Relaxed structures: P42/mnm MgF2(100) on P4/nmm SrHBr(001)

4 cells of MgF2(100) on 3 of SrHBr(001), with [001] along [110]; the film is strained by −1.6% and −2.6% in the plane and +2.5% along its normal. The learned potential PET-MAD placed the film on the substrate, for up to three pairs of terminations. DFT then relaxed up to 6 Å on each side of the interface, with the rest of the substrate held and the rest of the film rigid, and the same atoms of each slab alone.

The interface (18 Br, 64 F, 18 H, 32 Mg and 18 Sr atoms), relaxed in r2SCAN+rVV10:
150
Lattice="4.2132 4.2132 0 -8.4264 4.2132 0 0 0 53.76" pbc="T T F"
Br -6.32 4.216 6.545
Br -2.107 4.216 6.545
Br 2.106 4.216 6.545
Sr -4.212 2.108 7.821
Sr 0.001 2.108 7.821
Sr -4.212 6.322 7.821
H 0.002 0.003 9.159
H -2.112 2.108 9.158
H 2.102 2.108 9.158
H -4.211 4.216 9.159
H 0.002 4.216 9.159
H -2.112 6.321 9.158
Sr -6.327 4.215 10.508
Sr -2.113 4.215 10.508
Sr 2.1 4.215 10.508
Br -4.213 2.107 11.685
Br 0 2.107 11.685
Br -4.213 6.32 11.685
Br -6.32 4.213 13.881
Br -2.107 4.213 13.881
Br 2.107 4.213 13.881
Sr -4.213 2.107 15.043
Sr 0 2.107 15.043
Sr -4.213 6.32 15.043
H 0 0 16.405
H -2.107 2.107 16.405
H 2.107 2.107 16.405
H -4.213 4.213 16.405
H 0 4.213 16.405
H -2.107 6.32 16.405
Sr -6.32 4.213 17.766
Sr -2.107 4.213 17.766
Sr 2.107 4.213 17.766
Br -4.213 2.107 18.928
Br 0 2.107 18.928
Br -4.213 6.32 18.928
Br -6.32 4.213 21.124
Br -2.107 4.213 21.124
Br 2.107 4.213 21.124
Sr -0.002 2.107 22.258
Sr -4.213 6.319 22.313
Sr -0.001 6.319 22.278
H -0.013 0.031 23.62
H -2.097 2.104 23.647
H 2.074 2.119 23.62
H -4.205 4.193 23.606
H 0.001 4.202 23.648
H -2.088 6.31 23.606
Sr -6.322 4.213 24.961
Sr -2.102 4.206 24.978
Sr 2.099 4.219 24.972
Br -4.207 6.31 26.04
Br -4.266 2.155 26.224
Br 0.038 2.064 26.305
F -2.193 2.137 28.8
F -0.077 4.269 28.807
F -5.339 5.259 28.79
F -3.199 7.414 28.8
Mg -0.61 2.678 29.685
Mg 1.47 4.812 29.75
Mg -3.792 5.859 29.709
Mg -5.868 3.723 29.751
F -0.9 0.859 30.512
F 1.21 2.967 30.509
F -4.049 4.028 30.529
F -1.96 6.115 30.527
F -1.453 3.519 31.248
F -4.628 6.694 31.248
F -6.727 4.582 31.263
F 0.64 5.641 31.276
Mg 2.048 2.125 32.085
Mg -3.208 3.179 32.092
Mg 4.156 4.232 32.084
Mg -1.111 5.275 32.09
F 0.313 1.754 32.947
F -4.953 2.806 32.949
F 2.418 3.862 32.945
F -2.842 4.909 32.955
F -2.313 2.276 33.589
F -0.208 4.381 33.589
F -5.474 5.438 33.585
F -3.37 7.542 33.585
Mg -0.588 2.655 34.459
Mg -5.854 3.709 34.459
Mg 1.519 4.762 34.459
Mg -3.747 5.815 34.459
F -0.983 0.941 35.343
F 1.123 3.048 35.343
F -4.143 4.101 35.343
F -2.036 6.208 35.343
F -1.512 3.577 35.92
F -6.778 4.63 35.92
F 0.595 5.684 35.92
F -4.672 6.737 35.92
Mg 2.045 2.128 36.807
Mg -3.222 3.182 36.807
Mg 4.152 4.235 36.807
Mg -1.115 5.288 36.807
F 0.336 1.733 37.697
F -4.93 2.787 37.697
F 2.443 3.84 37.697
F -2.824 4.893 37.697
F -2.297 2.26 38.268
F -0.191 4.367 38.268
F -5.457 5.42 38.268
F -3.35 7.527 38.268
Mg -0.588 2.655 39.158
Mg -5.854 3.709 39.158
Mg 1.519 4.762 39.158
Mg -3.747 5.815 39.158
F -0.983 0.941 40.042
F 1.123 3.048 40.042
F -4.143 4.101 40.042
F -2.036 6.208 40.042
F -1.512 3.577 40.619
F -6.778 4.63 40.619
F 0.595 5.684 40.619
F -4.672 6.737 40.619
Mg 2.045 2.128 41.506
Mg -3.222 3.182 41.506
Mg 4.152 4.235 41.506
Mg -1.115 5.288 41.506
F 0.321 1.746 42.383
F -4.946 2.799 42.383
F 2.427 3.853 42.383
F -2.839 4.906 42.383
F -2.317 2.279 43.006
F -0.21 4.385 43.006
F -5.477 5.439 43.006
F -3.37 7.545 43.006
Mg -0.585 2.653 43.87
Mg -5.851 3.706 43.87
Mg 1.522 4.76 43.87
Mg -3.745 5.813 43.87
F -0.945 0.906 44.72
F 1.162 3.012 44.72
F -4.105 4.066 44.72
F -1.998 6.172 44.72
F -1.43 3.5 45.433
F -6.697 4.553 45.433
F 0.676 5.606 45.433
F -4.59 6.66 45.433
Mg -0.094 0.057 46.25
Mg 2.012 2.164 46.25
Mg -3.254 3.217 46.25
Mg -1.148 5.324 46.25
F 0.499 1.571 47.221
F -4.767 2.624 47.221
F 2.606 3.677 47.221
F -2.661 4.731 47.221

The strained slab of P42/mnm MgF2(100) alone (64 F and 32 Mg atoms), relaxed in r2SCAN+rVV10:
96
Lattice="4.2132 4.2132 0 -8.4264 4.2132 0 0 0 32" pbc="T T F"
F -2.152 2.111 6.78
F -0.045 4.217 6.78
F -5.312 5.27 6.779
F -3.205 7.377 6.779
Mg -0.629 2.694 7.731
Mg -5.895 3.747 7.731
Mg 1.477 4.801 7.731
Mg -3.789 5.854 7.731
F -0.912 0.87 8.549
F 1.195 2.977 8.549
F -4.072 4.03 8.549
F -1.965 6.136 8.549
F -1.475 3.539 9.265
F -6.741 4.592 9.265
F 0.632 5.645 9.265
F -4.635 6.699 9.265
Mg 2.043 2.128 10.105
Mg -3.224 3.181 10.105
Mg 4.149 4.234 10.105
Mg -1.117 5.288 10.105
F 0.311 1.752 10.975
F -4.955 2.806 10.975
F 2.418 3.859 10.975
F -2.849 4.912 10.975
F -2.321 2.277 11.603
F -0.214 4.384 11.603
F -5.481 5.437 11.603
F -3.374 7.544 11.603
Mg -0.595 2.658 12.477
Mg -5.862 3.712 12.477
Mg 1.511 4.765 12.477
Mg -3.755 5.818 12.477
F -0.991 0.944 13.362
F 1.116 3.051 13.362
F -4.151 4.104 13.362
F -2.044 6.211 13.362
F -1.52 3.58 13.938
F -6.786 4.633 13.938
F 0.587 5.687 13.938
F -4.679 6.74 13.938
Mg 2.037 2.131 14.825
Mg -3.229 3.185 14.825
Mg 4.144 4.238 14.825
Mg -1.123 5.291 14.825
F 0.328 1.736 15.715
F -4.938 2.79 15.715
F 2.435 3.843 15.715
F -2.832 4.896 15.715
F -2.305 2.263 16.286
F -0.198 4.37 16.286
F -5.465 5.423 16.286
F -3.358 7.53 16.286
Mg -0.595 2.658 17.176
Mg -5.862 3.712 17.176
Mg 1.511 4.765 17.176
Mg -3.755 5.818 17.176
F -0.991 0.944 18.061
F 1.116 3.051 18.061
F -4.151 4.104 18.061
F -2.044 6.211 18.061
F -1.52 3.58 18.637
F -6.786 4.633 18.637
F 0.587 5.687 18.637
F -4.679 6.74 18.637
Mg 2.037 2.131 19.524
Mg -3.229 3.185 19.524
Mg 4.144 4.238 19.524
Mg -1.123 5.291 19.524
F 0.313 1.749 20.401
F -4.953 2.803 20.401
F 2.42 3.856 20.401
F -2.847 4.909 20.401
F -2.325 2.282 21.024
F -0.218 4.389 21.024
F -5.485 5.442 21.024
F -3.378 7.549 21.024
Mg -0.593 2.656 21.889
Mg -5.859 3.71 21.889
Mg 1.514 4.763 21.889
Mg -3.752 5.816 21.889
F -0.952 0.909 22.738
F 1.154 3.015 22.738
F -4.112 4.069 22.738
F -2.006 6.175 22.738
F -1.438 3.503 23.451
F -6.705 4.556 23.451
F 0.668 5.61 23.451
F -4.598 6.663 23.451
Mg -0.102 0.06 24.269
Mg 2.005 2.167 24.269
Mg -3.262 3.22 24.269
Mg -1.155 5.327 24.269
F 0.491 1.574 25.239
F -4.775 2.627 25.239
F 2.598 3.68 25.239
F -2.668 4.734 25.239
